Relaxed structures: 4H SiC(11-20) on Pnma SrCO3(101)

1 cell of SiC(11-20) on 1 of SrCO3(101), with [1-100] along [010]; the film is strained by +2.1% and −4.1% in the plane and +0.9% along its normal. The learned potential PET-MAD placed the film on the substrate, for up to three pairs of terminations. DFT then relaxed up to 6 Å on each side of the interface, with the rest of the substrate held and the rest of the film rigid, and the same atoms of each slab alone.

The interface (64 C, 48 O, 48 Si and 16 Sr atoms), relaxed in r2SCAN+rVV10:
176
Lattice="5.1074 0 0 0 10.2787 0 0 0 51.2" pbc="T T F"
O 2.699 10.059 6.897
O 4.949 10.053 6.902
C 3.825 0.295 7.218
Sr 1.27 1.914 7.38
O 0.164 4.204 7.725
O 2.385 4.184 7.75
O 3.827 1.422 7.878
C 1.277 4.77 7.999
Sr 1.274 8.334 8.036
O 1.282 5.925 8.608
O 3.829 7.765 8.736
Sr 3.829 5.321 9.519
C 3.829 8.764 9.541
O 1.277 1.886 9.814
O 2.717 9.291 9.921
O 4.94 9.289 9.925
C 1.278 3.012 10.447
Sr 3.83 1.368 10.479
O 2.391 3.546 10.797
O 0.164 3.553 10.784
O 2.717 6.633 11.673
O 4.944 6.63 11.678
Sr 1.277 8.806 12.008
C 3.831 7.151 12.059
O 0.158 0.875 12.544
O 2.395 0.875 12.544
O 3.831 8.241 12.749
Sr 1.277 4.817 12.817
C 1.277 1.408 12.918
O 3.831 4.31 13.599
O 1.277 2.426 13.71
C 3.831 5.328 14.392
Sr 3.831 1.919 14.492
O 1.277 8.774 14.56
O 2.712 5.861 14.765
O 4.949 5.861 14.765
Sr 3.831 8.209 15.302
C 1.277 9.864 15.251
O 0.158 0.116 15.626
O 2.395 0.116 15.626
O 2.712 3.217 16.521
O 4.949 3.217 16.521
Sr 1.277 5.403 16.845
C 3.831 3.748 16.896
O 0.158 7.751 17.382
O 2.395 7.751 17.382
O 3.831 4.838 17.587
Sr 1.277 1.415 17.654
C 1.277 8.283 17.755
O 3.831 0.907 18.436
O 1.277 9.302 18.547
C 3.831 1.925 19.229
Sr 3.831 8.794 19.329
O 1.277 5.37 19.397
O 2.712 2.458 19.602
O 4.949 2.458 19.602
Sr 3.798 4.796 20.15
C 1.271 6.451 20.087
O 0.16 6.992 20.452
O 2.387 6.975 20.475
O 5.012 10.075 21.284
O 2.795 10.02 21.527
Sr 1.328 2.027 21.724
C 3.933 0.308 21.766
O 0.147 4.375 22.06
O 3.972 1.409 22.419
O 2.347 4.373 22.387
Sr 1.298 8.237 22.468
C 1.178 4.905 22.596
O 1.071 5.921 23.375
O 3.355 7.692 23.961
O 4.897 9.293 24.108
O 1.758 1.867 24.353
Sr 3.69 5.305 24.41
O 0.176 3.38 24.596
C 3.912 8.648 24.578
C 1.329 2.963 24.847
Sr 4.123 1.2 25.015
O 2.133 3.702 25.616
O 3.416 9.114 25.705
C 2.758 6.679 27.102
C 2.783 1.556 27.231
Si 2.665 8.496 27.181
Si 2.8 3.364 27.258
C 4.423 4.158 27.276
C 1.048 9.295 27.274
Si 1.233 0.739 27.516
Si 4.309 5.902 27.504
Si 3.586 0.851 28.747
Si 0.194 3.458 28.738
C 1.914 4.1 28.722
Si 1.941 6.006 28.676
Si 0.177 8.6 28.732
C 3.556 9.22 28.707
C 0.185 1.552 28.785
C 0.233 6.7 28.774
Si 1.029 0.861 30.347
C 2.756 1.521 30.313
Si 2.76 3.435 30.298
C 4.49 4.095 30.316
Si 4.482 6.007 30.333
C 2.751 6.659 30.282
Si 2.731 8.569 30.286
C 0.999 9.231 30.315
Si 1.929 6.008 31.848
C 3.557 9.228 31.847
Si 3.575 0.865 31.864
C 0.192 1.533 31.869
Si 0.207 3.44 31.861
C 1.937 4.092 31.85
C 0.201 6.671 31.864
Si 0.181 8.579 31.861
Si 1.02 0.869 33.409
C 2.749 1.531 33.409
Si 2.764 3.437 33.41
C 4.493 4.093 33.41
Si 4.478 6.007 33.409
C 2.749 6.669 33.409
Si 2.736 8.576 33.41
C 1.006 9.232 33.41
Si 3.574 0.869 34.96
C 0.195 1.531 34.96
Si 0.21 3.437 34.961
C 1.939 4.093 34.961
Si 1.924 6.007 34.96
C 0.195 6.669 34.96
Si 0.182 8.576 34.96
C 3.56 9.232 34.96
Si 1.02 0.869 36.51
C 2.749 1.531 36.511
Si 2.764 3.437 36.511
C 4.493 4.093 36.512
Si 4.478 6.007 36.511
C 2.749 6.669 36.511
Si 2.736 8.576 36.511
C 1.006 9.232 36.511
Si 3.574 0.869 38.061
C 0.195 1.531 38.061
Si 0.21 3.437 38.062
C 1.939 4.093 38.062
Si 1.924 6.007 38.061
C 0.195 6.669 38.061
Si 0.182 8.576 38.062
C 3.56 9.232 38.062
Si 1.016 0.868 39.613
C 2.745 1.533 39.607
Si 2.768 3.438 39.609
C 4.496 4.096 39.611
Si 4.483 6.007 39.614
C 2.754 6.673 39.606
Si 2.732 8.577 39.609
C 1.002 9.235 39.61
Si 3.568 0.864 41.142
Si 0.222 3.434 41.145
Si 1.932 6.004 41.141
Si 0.17 8.573 41.145
C 0.194 1.526 41.17
C 1.953 4.091 41.159
C 0.198 6.666 41.169
C 3.546 9.23 41.159
C 2.721 1.547 42.719
Si 2.78 3.445 42.743
C 4.492 4.107 42.721
C 2.776 6.686 42.718
Si 2.718 8.584 42.743
C 1.006 9.248 42.721
Si 1.006 0.873 42.765
Si 4.492 6.01 42.763
Si 3.744 0.751 44.029
Si 0.387 3.299 44.047
Si 1.754 5.889 44.026
Si 0.002 8.438 44.045
C 1.927 4.147 44.216
C 3.571 9.287 44.214
C 0.177 1.56 44.289
C 0.215 6.699 44.286

The strained slab of 4H SiC(11-20) alone (48 C and 48 Si atoms), relaxed in r2SCAN+rVV10:
96
Lattice="5.1074 0 0 0 10.2787 0 0 0 30.24" pbc="T T F"
C 2.755 1.58 6.541
C 2.754 6.719 6.541
C 4.478 4.18 6.628
C 1.03 9.319 6.628
Si 1.194 0.785 6.815
Si 2.933 3.331 6.782
Si 4.315 5.924 6.815
Si 2.576 8.471 6.782
Si 3.568 0.895 8.073
C 0.179 1.567 8.137
Si 0.222 3.47 8.109
C 1.94 4.125 8.123
Si 1.941 6.034 8.074
C 0.222 6.707 8.137
Si 0.179 8.609 8.109
C 3.569 9.264 8.123
Si 1.023 0.884 9.704
C 2.756 1.54 9.681
Si 2.779 3.45 9.702
C 4.509 4.108 9.697
Si 4.486 6.024 9.704
C 2.753 6.679 9.681
Si 2.731 8.589 9.702
C 1 9.247 9.696
Si 3.575 0.888 11.237
C 0.196 1.548 11.247
Si 0.216 3.456 11.245
C 1.946 4.111 11.242
Si 1.933 6.027 11.236
C 0.205 6.687 11.247
Si 0.185 8.596 11.245
C 3.563 9.251 11.242
Si 1.025 0.885 12.793
C 2.754 1.548 12.794
Si 2.769 3.454 12.794
C 4.498 4.11 12.795
Si 4.483 6.024 12.793
C 2.754 6.686 12.793
Si 2.74 8.593 12.794
C 1.011 9.249 12.794
Si 3.579 0.885 14.344
C 0.2 1.548 14.344
Si 0.215 3.454 14.345
C 1.944 4.11 14.345
Si 1.929 6.024 14.344
C 0.2 6.686 14.344
Si 0.187 8.593 14.345
C 3.565 9.249 14.345
Si 1.025 0.885 15.895
C 2.754 1.548 15.895
Si 2.769 3.454 15.896
C 4.498 4.11 15.896
Si 4.483 6.024 15.895
C 2.754 6.686 15.895
Si 2.74 8.593 15.895
C 1.011 9.249 15.895
Si 3.579 0.885 17.445
C 0.2 1.548 17.446
Si 0.215 3.454 17.446
C 1.944 4.11 17.447
Si 1.929 6.024 17.445
C 0.2 6.686 17.445
Si 0.187 8.593 17.446
C 3.565 9.249 17.446
Si 1.021 0.885 18.998
C 2.749 1.55 18.992
Si 2.772 3.454 18.993
C 4.501 4.112 18.995
Si 4.488 6.024 18.998
C 2.759 6.689 18.99
Si 2.737 8.594 18.993
C 1.007 9.252 18.994
Si 3.573 0.881 20.527
Si 0.227 3.451 20.529
C 1.958 4.108 20.544
Si 1.937 6.021 20.525
Si 0.175 8.59 20.529
C 3.55 9.247 20.544
C 0.199 1.543 20.554
C 0.203 6.683 20.554
Si 1.011 0.889 22.149
C 2.726 1.563 22.104
Si 2.785 3.462 22.128
C 4.497 4.123 22.105
Si 4.497 6.026 22.148
C 2.781 6.702 22.102
Si 2.723 8.601 22.127
C 1.01 9.264 22.105
Si 3.749 0.768 23.413
Si 0.392 3.315 23.431
Si 1.759 5.906 23.411
Si 0.007 8.454 23.429
C 1.932 4.164 23.6
C 3.576 9.304 23.598
C 0.182 1.577 23.673
C 0.22 6.716 23.67
